Relaxed structures from a DFT study of F at the coincidence interface of Cu(111) with β-Si3N4(0001)

They can include metastable forms and reference structures, such as a clean host or a free molecule. Learned potentials proposed many of the starting structures, and made any amorphous part.

A slab (Cu60FN32Si24), relaxed in r2SCAN with the first 23 atoms held:
117
Lattice="7.5849 0 0 -3.7924 6.5687 0 0 0 37.65" pbc="T T F"
N 2.398 0.211 15.464
N 6.218 1.977 15.464
Si 0.215 2.674 15.516
N 0.006 4.386 15.549
N 2.779 4.402 15.464
Si -1.581 5.061 15.516
Si 1.384 5.423 15.516
Si 2.376 1.151 16.909
Si 5.415 1.488 16.909
N 1.024 2.183 16.947
N 3.798 2.197 16.91
Si 3.604 3.951 16.909
N -2.411 4.607 16.947
N 1.406 6.37 16.947
Cu 0.073 2.856 18.585
Cu -1.353 5.094 18.585
Cu 1.298 5.21 18.585
Cu 3.698 0.677 18.944
Cu 5.165 2.87 18.944
Cu 2.532 3.043 18.944
Cu 1.276 0.68 18.962
Cu 6.373 0.77 18.962
Cu 3.747 5.14 18.962
F -2.414 4.655 5.415
N -0.031 4.396 6.521
N 6.22 1.892 6.749
Si -1.632 5.188 6.668
N 2.344 0.253 6.76
N 2.742 4.383 6.777
Si -0.02 2.742 6.958
Si 1.386 5.197 6.992
Si 2.409 1.177 8.125
Si 5.375 1.499 8.13
Si 3.607 3.93 8.124
N 3.799 2.208 8.17
N 1.023 2.26 8.228
N -2.377 4.61 8.166
N 1.308 6.347 8.245
Si -1.593 5.108 9.626
N 2.356 0.256 9.654
N 6.203 1.924 9.659
Si 0.178 2.662 9.695
N -0.006 4.385 9.656
N 2.82 4.427 9.663
Si 1.398 5.403 9.702
Si 2.406 1.173 11.099
Si 5.375 1.51 11.104
N 1.007 2.194 11.14
N 3.794 2.203 11.124
Si 3.609 3.923 11.097
N -2.394 4.621 11.11
N 1.394 6.358 11.146
N 2.386 0.228 12.568
N 6.207 1.963 12.573
Si 0.2 2.674 12.586
N 0.005 4.387 12.604
N 2.8 4.409 12.572
Si -1.579 5.074 12.566
Si 1.391 5.414 12.589
Si 2.407 1.171 14.01
Si 5.379 1.506 14.013
N 1.008 2.185 14.045
Si 3.608 3.916 14.01
N -2.399 4.619 14.038
N 1.409 6.357 14.048
N 3.797 2.197 14.059
Cu 0.004 4.387 20.656
Cu -1.216 2.215 20.939
Cu 1.266 2.21 20.927
Cu -2.512 4.383 20.927
Cu 2.494 4.416 20.938
Cu -1.268 6.529 20.938
Cu 1.258 6.567 20.928
Cu 0.004 0.009 20.983
Cu 3.796 2.197 20.959
Cu 0.001 1.478 23.006
Cu 2.521 1.461 22.988
Cu 5.066 1.472 22.989
Cu -1.252 3.67 22.96
Cu 1.244 3.67 22.956
Cu 3.782 3.67 22.988
Cu -2.528 5.844 23.007
Cu -0.003 5.832 22.96
Cu 2.519 5.85 23.005
Cu 3.791 0.738 25.038
Cu -0.003 2.938 25.05
Cu 2.515 2.931 25.035
Cu 5.052 2.938 25.037
Cu 1.252 5.121 25.049
Cu 1.253 0.742 25.062
Cu 6.318 0.738 25.062
Cu -1.266 5.117 25.052
Cu 3.789 5.126 25.062
Cu 2.518 0.012 27.103
Cu 5.046 0.012 27.111
Cu 7.573 0.014 27.142
Cu -1.273 2.206 27.101
Cu 1.252 2.207 27.112
Cu 3.781 2.203 27.097
Cu -2.536 4.396 27.113
Cu -0.011 4.393 27.125
Cu 2.516 4.395 27.101
Cu 2.496 1.466 29.138
Cu 5.059 1.467 29.138
Cu 3.775 3.686 29.138
Cu -0.017 1.513 29.186
Cu -1.264 3.675 29.186
Cu 1.233 3.677 29.189
Cu -2.513 5.84 29.185
Cu -0.016 5.837 29.187
Cu 2.481 5.835 29.188
Cu 1.246 0.747 31.135
Cu 6.307 0.743 31.137
Cu 3.778 0.788 31.124
Cu 2.552 2.913 31.125
Cu 5.004 2.913 31.124
Cu 3.78 5.128 31.136

A slab (Cu59FN32Si24), relaxed in r2SCAN with the first 23 atoms held:
116
Lattice="7.5849 0 0 -3.7924 6.5687 0 0 0 37.65" pbc="T T F"
N 2.398 0.211 15.464
N 6.218 1.977 15.464
Si 0.215 2.674 15.516
N 0.006 4.386 15.549
N 2.779 4.402 15.464
Si -1.581 5.061 15.516
Si 1.384 5.423 15.516
Si 2.376 1.151 16.909
Si 5.415 1.488 16.909
N 1.024 2.183 16.947
N 3.798 2.197 16.91
Si 3.604 3.951 16.909
N -2.411 4.607 16.947
N 1.406 6.37 16.947
Cu 0.073 2.856 18.585
Cu -1.353 5.094 18.585
Cu 1.298 5.21 18.585
Cu 3.698 0.677 18.944
Cu 5.165 2.87 18.944
Cu 2.532 3.043 18.944
Cu 1.276 0.68 18.962
Cu 6.373 0.77 18.962
Cu 3.747 5.14 18.962
F 0.985 2.158 5.417
N 0.015 4.349 6.521
Si 0.13 2.567 6.669
N 2.851 4.447 6.75
N 2.43 0.188 6.777
N 6.208 1.907 6.761
Si -1.388 5.176 6.993
Si 1.442 5.186 6.959
Si 2.392 1.164 8.124
Si 5.375 1.503 8.126
Si 3.613 3.91 8.131
N 1.004 2.211 8.166
N 3.787 2.191 8.17
N -2.344 4.532 8.245
N 1.338 6.33 8.229
Si 0.18 2.64 9.627
N 2.355 0.234 9.663
N 6.199 1.917 9.654
N 0.012 4.376 9.656
N 2.831 4.415 9.659
Si -1.571 5.083 9.703
Si 1.412 5.397 9.695
Si 2.398 1.169 11.097
Si 5.381 1.502 11.099
N 1.002 2.191 11.11
N 3.794 2.189 11.124
Si 3.604 3.905 11.104
N -2.396 4.603 11.146
N 1.403 6.349 11.141
N 2.381 0.226 12.572
N 6.209 1.958 12.569
Si 0.202 2.67 12.566
N 0.005 4.385 12.605
N 2.796 4.399 12.573
Si -1.577 5.072 12.589
Si 1.391 5.41 12.587
Si 2.405 1.172 14.01
Si 5.383 1.504 14.01
N 1.007 2.186 14.038
Si 3.606 3.911 14.013
N -2.402 4.616 14.048
N 1.411 6.355 14.046
N 3.798 2.195 14.059
Cu 0.004 4.389 20.655
Cu 5.05 0 20.929
Cu -1.217 2.216 20.94
Cu 1.264 2.213 20.927
Cu -2.512 4.384 20.928
Cu 2.493 4.417 20.939
Cu -1.268 6.529 20.94
Cu 0.004 0.009 20.983
Cu 3.797 2.198 20.957
Cu 0.001 1.481 23.007
Cu 2.521 1.464 22.984
Cu 5.066 1.474 22.99
Cu -1.25 3.672 22.96
Cu 1.243 3.673 22.96
Cu 3.782 3.671 22.985
Cu -2.528 5.846 23.01
Cu -0.001 5.834 22.96
Cu 2.519 5.852 23.007
Cu 3.79 0.741 25.035
Cu 2.516 2.934 25.035
Cu 5.053 2.943 25.035
Cu 1.256 0.748 25.061
Cu 6.317 0.742 25.06
Cu -0.003 2.942 25.059
Cu -1.263 5.119 25.052
Cu 1.251 5.124 25.058
Cu 3.789 5.126 25.061
Cu -0.01 0.019 27.124
Cu 2.521 0.019 27.102
Cu 5.045 0.021 27.112
Cu 1.256 2.213 27.116
Cu 3.779 2.209 27.092
Cu 6.307 2.21 27.102
Cu -2.537 4.397 27.112
Cu -0.014 4.398 27.141
Cu 2.517 4.396 27.106
Cu 5.044 1.481 29.137
Cu -0.013 1.518 29.168
Cu 2.501 1.502 29.156
Cu -1.267 3.679 29.197
Cu 1.248 3.673 29.191
Cu 3.752 3.675 29.158
Cu -2.504 5.844 29.157
Cu -0.014 5.845 29.193
Cu 2.487 5.839 29.171
Cu 1.252 0.711 31.092
Cu 3.762 0.812 31.096
Cu 6.298 0.757 31.118
Cu 4.974 2.921 31.097
Cu 3.835 5.159 31.093

A slab (Cu60FN32Si24), relaxed in r2SCAN with the first 23 atoms held:
117
Lattice="7.5849 0 0 -3.7924 6.5687 0 0 0 37.65" pbc="T T F"
N 2.398 0.211 15.464
N 6.218 1.977 15.464
Si 0.215 2.674 15.516
N 0.006 4.386 15.549
N 2.779 4.402 15.464
Si -1.581 5.061 15.516
Si 1.384 5.423 15.516
Si 2.376 1.151 16.909
Si 5.415 1.488 16.909
N 1.024 2.183 16.947
N 3.798 2.197 16.91
Si 3.604 3.951 16.909
N -2.411 4.607 16.947
N 1.406 6.37 16.947
Cu 0.073 2.856 18.585
Cu -1.353 5.094 18.585
Cu 1.298 5.21 18.585
Cu 3.698 0.677 18.944
Cu 5.165 2.87 18.944
Cu 2.532 3.043 18.944
Cu 1.276 0.68 18.962
Cu 6.373 0.77 18.962
Cu 3.747 5.14 18.962
N 0.006 4.386 6.497
N 2.367 0.259 6.712
N 6.192 1.925 6.712
N 2.837 4.404 6.712
Si -0.025 2.709 6.967
Si 1.474 5.197 6.967
Si -1.43 5.251 6.967
Si 2.404 1.183 8.116
Si 5.373 1.494 8.116
Si 3.619 3.911 8.116
N 3.799 2.196 8.157
N 1.031 2.268 8.218
N -2.339 4.557 8.218
N 1.328 6.332 8.218
N 2.35 0.248 9.64
N 6.211 1.916 9.64
N 0.006 4.386 9.645
N 2.836 4.425 9.64
Si 0.185 2.659 9.695
Si -1.578 5.095 9.695
Si 1.413 5.404 9.695
Si 2.412 1.17 11.101
Si 5.381 1.508 11.101
N 1.014 2.192 11.132
N 3.799 2.196 11.111
Si 3.603 3.91 11.101
N -2.397 4.61 11.132
N 1.402 6.355 11.131
N 2.387 0.226 12.563
N 6.211 1.96 12.563
Si 0.203 2.672 12.588
N 0.006 4.386 12.589
N 2.798 4.404 12.563
Si -1.577 5.072 12.588
Si 1.392 5.414 12.588
Si 2.41 1.169 14.017
Si 5.383 1.508 14.017
N 1.011 2.185 14.038
N 3.798 2.196 14.043
Si 3.603 3.913 14.017
N -2.403 4.617 14.038
N 1.41 6.357 14.038
Cu 0.002 4.387 20.654
Cu -1.218 2.215 20.941
Cu 1.263 2.21 20.926
Cu -2.515 4.383 20.927
Cu 2.49 4.417 20.939
Cu -1.27 6.526 20.939
Cu 1.256 6.567 20.929
Cu 0.002 0.009 20.983
Cu 3.793 2.197 20.958
Cu -0.004 1.477 23.009
Cu 2.517 1.459 22.985
Cu 5.062 1.471 22.988
Cu -1.257 3.669 22.961
Cu 1.24 3.669 22.955
Cu 3.777 3.669 22.986
Cu -2.533 5.843 23.009
Cu -0.007 5.831 22.96
Cu 2.515 5.85 23.008
Cu 3.785 0.741 25.038
Cu -0.009 2.939 25.049
Cu 2.513 2.928 25.036
Cu 5.043 2.936 25.038
Cu 1.245 5.119 25.048
Cu 1.249 0.742 25.064
Cu 6.311 0.739 25.066
Cu -1.272 5.116 25.051
Cu 3.783 5.124 25.064
Cu 2.511 0.012 27.102
Cu 5.036 0.011 27.109
Cu 7.565 0.015 27.143
Cu 1.242 2.209 27.111
Cu 3.772 2.204 27.118
Cu 6.303 2.209 27.099
Cu -0.02 4.394 27.127
Cu 2.504 4.396 27.1
Cu 5.041 4.396 27.111
Cu 2.47 1.456 29.142
Cu 5.066 1.459 29.141
Cu 3.765 3.705 29.141
Cu -0.026 1.504 29.201
Cu -1.273 3.675 29.183
Cu 1.222 3.679 29.187
Cu -2.531 5.845 29.199
Cu -0.025 5.836 29.184
Cu 2.481 5.842 29.202
Cu 3.768 0.79 31.111
Cu 2.545 2.911 31.112
Cu 4.991 2.912 31.11
Cu 1.31 0.788 31.176
Cu 6.223 0.787 31.178
Cu 3.77 5.041 31.178
F 7.556 0.015 32.502

A slab (Cu59FN32Si24), relaxed in r2SCAN with the first 23 atoms held:
116
Lattice="7.5849 0 0 -3.7924 6.5687 0 0 0 37.65" pbc="T T F"
N 2.398 0.211 15.464
N 6.218 1.977 15.464
Si 0.215 2.674 15.516
N 0.006 4.386 15.549
N 2.779 4.402 15.464
Si -1.581 5.061 15.516
Si 1.384 5.423 15.516
Si 2.376 1.151 16.909
Si 5.415 1.488 16.909
N 1.024 2.183 16.947
N 3.798 2.197 16.91
Si 3.604 3.951 16.909
N -2.411 4.607 16.947
N 1.406 6.37 16.947
Cu 0.073 2.856 18.585
Cu -1.353 5.094 18.585
Cu 1.298 5.21 18.585
Cu 3.698 0.677 18.944
Cu 5.165 2.87 18.944
Cu 2.532 3.043 18.944
Cu 1.276 0.68 18.962
Cu 6.373 0.77 18.962
Cu 3.747 5.14 18.962
N 0.006 4.386 6.497
N 2.367 0.26 6.713
N 6.192 1.925 6.713
N 2.837 4.405 6.713
Si -0.025 2.71 6.967
Si 1.474 5.198 6.967
Si -1.43 5.251 6.967
Si 2.404 1.184 8.117
Si 5.373 1.495 8.117
Si 3.619 3.911 8.117
N 3.799 2.197 8.157
N 1.031 2.269 8.219
N -2.34 4.557 8.219
N 1.327 6.332 8.219
N 2.35 0.248 9.641
N 6.21 1.917 9.641
N 0.006 4.386 9.645
N 2.835 4.425 9.641
Si 0.184 2.659 9.696
Si -1.579 5.095 9.696
Si 1.413 5.404 9.696
Si 2.412 1.17 11.101
Si 5.381 1.509 11.101
N 1.013 2.193 11.132
N 3.799 2.197 11.111
Si 3.603 3.911 11.101
N -2.397 4.611 11.132
N 1.402 6.355 11.132
N 2.387 0.226 12.564
N 6.211 1.96 12.564
Si 0.203 2.672 12.588
N 0.006 4.386 12.589
N 2.797 4.404 12.564
Si -1.577 5.072 12.588
Si 1.392 5.414 12.588
Si 2.41 1.169 14.017
Si 5.383 1.508 14.017
N 1.011 2.185 14.038
N 3.798 2.197 14.043
Si 3.603 3.913 14.017
N -2.402 4.617 14.038
N 1.41 6.357 14.038
Cu 0.001 4.394 20.652
Cu 5.05 0.007 20.927
Cu -1.217 2.221 20.94
Cu 1.263 2.217 20.927
Cu -2.513 4.389 20.925
Cu 2.49 4.423 20.94
Cu -1.268 6.535 20.94
Cu 0.002 0.014 20.983
Cu 3.794 2.204 20.956
Cu -0.002 1.49 23.007
Cu 2.518 1.473 22.986
Cu 5.063 1.484 22.989
Cu -1.252 3.681 22.958
Cu 1.239 3.682 22.959
Cu 3.78 3.68 22.984
Cu -0.002 5.843 22.957
Cu -2.529 5.856 23.006
Cu 2.514 5.863 23.006
Cu 3.785 0.754 25.032
Cu 2.511 2.948 25.037
Cu 5.05 2.954 25.035
Cu -1.268 5.133 25.042
Cu 1.252 0.763 25.061
Cu 6.312 0.757 25.062
Cu -0.008 2.953 25.061
Cu 1.249 5.138 25.057
Cu 3.785 5.139 25.052
Cu -0.019 0.032 27.114
Cu 2.515 0.034 27.102
Cu 5.034 0.044 27.109
Cu 1.246 2.229 27.124
Cu 3.774 2.224 27.094
Cu 6.301 2.22 27.113
Cu -2.542 4.416 27.102
Cu -0.017 4.419 27.125
Cu 2.514 4.415 27.106
Cu -0.015 1.499 29.203
Cu 2.484 1.522 29.159
Cu 5.056 1.514 29.182
Cu -1.258 3.67 29.154
Cu 1.246 3.689 29.186
Cu 3.752 3.7 29.155
Cu -2.564 5.886 29.153
Cu -0.003 5.862 29.186
Cu 2.486 5.879 29.163
Cu 2.491 0.048 31.103
Cu 3.76 2.237 31.09
Cu -2.525 4.378 31.077
Cu 4.96 0.088 31.183
Cu 3.823 6.484 31.177
F 6.299 0.055 32.547

A slab (Cu60N32Si24), relaxed in r2SCAN with the first 23 atoms held:
116
Lattice="7.5849 0 0 -3.7924 6.5687 0 0 0 37.65" pbc="T T F"
N 2.398 0.211 15.464
N 6.218 1.977 15.464
Si 0.215 2.674 15.516
N 0.006 4.386 15.549
N 2.779 4.402 15.464
Si -1.581 5.061 15.516
Si 1.384 5.423 15.516
Si 2.376 1.151 16.909
Si 5.415 1.488 16.909
N 1.024 2.183 16.947
N 3.798 2.197 16.91
Si 3.604 3.951 16.909
N -2.411 4.607 16.947
N 1.406 6.37 16.947
Cu 0.073 2.856 18.585
Cu -1.353 5.094 18.585
Cu 1.298 5.21 18.585
Cu 3.698 0.677 18.944
Cu 5.165 2.87 18.944
Cu 2.532 3.043 18.944
Cu 1.276 0.68 18.962
Cu 6.373 0.77 18.962
Cu 3.747 5.14 18.962
N 0.006 4.386 6.497
N 2.367 0.26 6.713
N 6.191 1.925 6.713
N 2.837 4.405 6.713
Si -0.025 2.71 6.967
Si 1.473 5.197 6.967
Si -1.43 5.251 6.967
Si 2.404 1.184 8.116
Si 5.373 1.495 8.116
Si 3.619 3.911 8.116
N 3.798 2.197 8.157
N 1.031 2.269 8.219
N -2.34 4.557 8.218
N 1.327 6.332 8.219
N 2.35 0.248 9.641
N 6.21 1.916 9.641
N 0.006 4.386 9.645
N 2.835 4.425 9.641
Si 0.184 2.659 9.695
Si -1.579 5.095 9.695
Si 1.413 5.404 9.695
Si 2.412 1.171 11.101
Si 5.38 1.509 11.101
N 1.013 2.193 11.132
N 3.798 2.197 11.111
Si 3.603 3.911 11.101
N -2.397 4.611 11.132
N 1.402 6.355 11.132
N 2.387 0.226 12.563
N 6.211 1.96 12.564
Si 0.203 2.672 12.588
N 0.006 4.386 12.589
N 2.797 4.404 12.563
Si -1.577 5.072 12.588
Si 1.392 5.414 12.588
Si 2.41 1.169 14.017
Si 5.383 1.508 14.017
N 1.011 2.185 14.038
N 3.798 2.197 14.043
Si 3.603 3.913 14.017
N -2.403 4.617 14.038
N 1.41 6.357 14.038
Cu 0.005 4.39 20.654
Cu 5.052 0.002 20.927
Cu -1.215 2.217 20.94
Cu 1.266 2.213 20.929
Cu -2.51 4.385 20.927
Cu 2.494 4.417 20.941
Cu -1.266 6.53 20.941
Cu 0.006 0.01 20.982
Cu 3.799 2.199 20.957
Cu 0.004 1.481 23.007
Cu 2.525 1.465 22.988
Cu 5.069 1.475 22.991
Cu -1.246 3.673 22.959
Cu 1.248 3.673 22.962
Cu 3.785 3.672 22.988
Cu -2.525 5.847 23.008
Cu 0.002 5.835 22.962
Cu 2.523 5.854 23.005
Cu 3.794 0.743 25.038
Cu 2.52 2.936 25.043
Cu 5.056 2.945 25.036
Cu 6.32 0.744 25.06
Cu 1.26 0.75 25.062
Cu 0.001 2.942 25.055
Cu -1.263 5.122 25.05
Cu 1.257 5.126 25.054
Cu 3.792 5.128 25.062
Cu -0.009 0.022 27.123
Cu 2.521 0.021 27.107
Cu 5.048 0.021 27.11
Cu -1.272 2.213 27.098
Cu 1.258 2.217 27.124
Cu 3.783 2.211 27.099
Cu -2.535 4.401 27.116
Cu -0.005 4.399 27.127
Cu 2.518 4.398 27.115
Cu 5.044 1.488 29.127
Cu 0.005 1.508 29.181
Cu 2.497 1.505 29.176
Cu -1.252 3.678 29.18
Cu 1.251 3.675 29.228
Cu 3.75 3.681 29.177
Cu -0.009 5.839 29.179
Cu 2.503 5.835 29.18
Cu -2.542 5.866 29.159
Cu 2.506 0.026 31.138
Cu 7.572 0.02 31.137
Cu 5.038 0.066 31.139
Cu 3.814 2.194 31.137
Cu 6.267 2.188 31.144
Cu -2.544 4.408 31.138

A slab (Cu60FN32Si24, net moment 0.8 μB), relaxed in r2SCAN with the first 23 atoms held:
117
Lattice="7.5849 0 0 -3.7924 6.5687 0 0 0 37.65" pbc="T T F"
N 2.398 0.211 15.464
N 6.218 1.977 15.464
Si 0.215 2.674 15.516
N 0.006 4.386 15.549
N 2.779 4.402 15.464
Si -1.581 5.061 15.516
Si 1.384 5.423 15.516
Si 2.376 1.151 16.909
Si 5.415 1.488 16.909
N 1.024 2.183 16.947
N 3.798 2.197 16.91
Si 3.604 3.951 16.909
N -2.411 4.607 16.947
N 1.406 6.37 16.947
Cu 0.073 2.856 18.585
Cu -1.353 5.094 18.585
Cu 1.298 5.21 18.585
Cu 3.698 0.677 18.944
Cu 5.165 2.87 18.944
Cu 2.532 3.043 18.944
Cu 1.276 0.68 18.962
Cu 6.373 0.77 18.962
Cu 3.747 5.14 18.962
F -2.392 4.663 5.402
N -0.012 4.406 6.525
N 6.23 1.915 6.742
Si -1.616 5.151 6.675
N 2.303 0.248 6.784
N 2.756 4.368 6.754
Si -0.003 2.743 6.964
Si 1.419 5.196 6.992
Si 5.392 1.5 8.121
Si 3.608 3.929 8.113
Si 2.421 1.195 8.165
N 3.812 2.204 8.156
N 1.034 2.258 8.238
N -2.377 4.624 8.163
N 1.307 6.35 8.235
N -0.003 4.386 9.649
Si -1.588 5.107 9.632
N 2.365 0.256 9.663
N 6.206 1.927 9.656
Si 0.182 2.664 9.7
N 2.823 4.428 9.653
Si 1.399 5.407 9.697
Si 2.411 1.176 11.11
Si 5.376 1.512 11.103
N 1.01 2.194 11.143
N 3.796 2.206 11.123
Si 3.608 3.924 11.095
N -2.393 4.623 11.108
N 1.396 6.359 11.141
N 2.388 0.227 12.572
N 6.207 1.963 12.571
Si 0.2 2.675 12.589
N 0.006 4.388 12.601
N 2.801 4.411 12.568
Si -1.578 5.073 12.568
Si 1.392 5.415 12.587
Si 2.408 1.171 14.014
Si 5.38 1.507 14.013
N 1.009 2.186 14.045
Si 3.607 3.916 14.01
N -2.399 4.619 14.037
N 1.409 6.357 14.046
N 3.797 2.198 14.057
Cu 0.005 4.387 20.655
Cu -1.215 2.214 20.939
Cu 1.266 2.21 20.926
Cu -2.512 4.383 20.927
Cu 2.495 4.416 20.938
Cu -1.267 6.528 20.938
Cu 1.258 6.567 20.928
Cu 0.004 0.008 20.982
Cu 3.797 2.197 20.959
Cu 0.002 1.477 23.006
Cu 2.522 1.46 22.987
Cu 5.067 1.471 22.989
Cu -1.251 3.669 22.96
Cu 1.245 3.669 22.956
Cu 3.783 3.669 22.988
Cu -2.527 5.843 23.007
Cu -0.002 5.832 22.959
Cu 2.52 5.85 23.005
Cu 3.791 0.737 25.037
Cu -0.003 2.937 25.05
Cu 2.516 2.93 25.035
Cu 5.053 2.938 25.037
Cu 1.252 5.12 25.049
Cu 1.254 0.742 25.062
Cu 6.319 0.737 25.062
Cu -1.266 5.116 25.051
Cu 3.79 5.125 25.061
Cu 2.519 0.011 27.103
Cu 5.047 0.011 27.11
Cu 7.574 0.013 27.142
Cu -1.272 2.205 27.1
Cu 1.252 2.206 27.111
Cu 3.782 2.202 27.096
Cu -2.535 4.395 27.112
Cu -0.011 4.392 27.125
Cu 2.517 4.394 27.1
Cu 2.497 1.465 29.137
Cu 5.06 1.466 29.137
Cu 3.776 3.685 29.137
Cu -0.016 1.512 29.185
Cu -1.263 3.674 29.186
Cu 1.234 3.676 29.188
Cu -2.512 5.839 29.184
Cu -0.016 5.836 29.186
Cu 2.482 5.834 29.187
Cu 1.247 0.746 31.134
Cu 6.308 0.742 31.136
Cu 3.779 0.787 31.123
Cu 2.553 2.912 31.124
Cu 5.005 2.912 31.123
Cu 3.781 5.127 31.135

A slab (Cu59FN32Si24, net moment 0.8 μB), relaxed in r2SCAN with the first 23 atoms held:
116
Lattice="7.5849 0 0 -3.7924 6.5687 0 0 0 37.65" pbc="T T F"
N 2.398 0.211 15.464
N 6.218 1.977 15.464
Si 0.215 2.674 15.516
N 0.006 4.386 15.549
N 2.779 4.402 15.464
Si -1.581 5.061 15.516
Si 1.384 5.423 15.516
Si 2.376 1.151 16.909
Si 5.415 1.488 16.909
N 1.024 2.183 16.947
N 3.798 2.197 16.91
Si 3.604 3.951 16.909
N -2.411 4.607 16.947
N 1.406 6.37 16.947
Cu 0.073 2.856 18.585
Cu -1.353 5.094 18.585
Cu 1.298 5.21 18.585
Cu 3.698 0.677 18.944
Cu 5.165 2.87 18.944
Cu 2.532 3.043 18.944
Cu 1.276 0.68 18.962
Cu 6.373 0.77 18.962
Cu 3.747 5.14 18.962
F 0.962 2.173 5.402
N -0.005 4.362 6.525
Si 0.152 2.601 6.675
N 2.823 4.445 6.742
N 2.435 0.209 6.754
N 6.23 1.878 6.784
Si -1.406 5.205 6.992
Si 1.43 5.201 6.964
Si 2.39 1.166 8.113
Si 3.601 3.926 8.122
Si 5.352 1.506 8.165
N 0.989 2.204 8.163
N 3.782 2.205 8.157
N -2.349 4.532 8.235
N 1.332 6.342 8.238
Si 0.176 2.646 9.632
N 0.008 4.38 9.649
N 2.351 0.237 9.653
N 6.193 1.926 9.663
N 2.825 4.417 9.656
Si -1.577 5.084 9.696
Si 1.407 5.401 9.7
Si 2.396 1.169 11.094
Si 5.375 1.506 11.11
N 0.999 2.191 11.107
N 3.79 2.191 11.123
Si 3.6 3.905 11.103
N -2.4 4.604 11.141
N 1.401 6.353 11.143
N 2.378 0.226 12.568
N 6.208 1.96 12.572
Si 0.202 2.671 12.568
N 0.003 4.386 12.601
N 2.795 4.4 12.572
Si -1.579 5.072 12.587
Si 1.389 5.41 12.589
Si 2.404 1.171 14.01
Si 5.381 1.505 14.014
N 1.007 2.187 14.037
Si 3.604 3.911 14.013
N -2.403 4.616 14.046
N 1.409 6.356 14.046
N 3.797 2.195 14.057
Cu 0.004 4.389 20.655
Cu 5.05 0.001 20.929
Cu -1.216 2.216 20.94
Cu 1.264 2.213 20.927
Cu -2.512 4.384 20.928
Cu 2.493 4.417 20.939
Cu -1.268 6.529 20.94
Cu 0.004 0.01 20.983
Cu 3.797 2.198 20.957
Cu 0.001 1.481 23.007
Cu 2.521 1.464 22.984
Cu 5.066 1.475 22.99
Cu -1.25 3.672 22.96
Cu 1.243 3.673 22.96
Cu 3.782 3.672 22.985
Cu -2.527 5.846 23.01
Cu -0.001 5.834 22.96
Cu 2.519 5.853 23.006
Cu 3.79 0.741 25.035
Cu 2.516 2.935 25.035
Cu 5.053 2.943 25.035
Cu 1.256 0.749 25.061
Cu 6.317 0.743 25.06
Cu -0.003 2.942 25.058
Cu -1.263 5.119 25.052
Cu 1.251 5.125 25.058
Cu 3.789 5.126 25.061
Cu -0.01 0.019 27.124
Cu 2.521 0.02 27.102
Cu 5.045 0.022 27.112
Cu 1.256 2.213 27.116
Cu 3.779 2.21 27.092
Cu 6.307 2.211 27.102
Cu -2.536 4.398 27.112
Cu -0.014 4.399 27.141
Cu 2.517 4.397 27.106
Cu 5.044 1.482 29.137
Cu -0.013 1.518 29.168
Cu 2.501 1.503 29.155
Cu -1.267 3.679 29.197
Cu 1.248 3.674 29.191
Cu 3.752 3.675 29.157
Cu -2.504 5.845 29.157
Cu -0.014 5.845 29.193
Cu 2.487 5.84 29.171
Cu 1.252 0.711 31.091
Cu 3.762 0.813 31.095
Cu 6.298 0.757 31.118
Cu 4.974 2.922 31.097
Cu 3.836 5.16 31.093
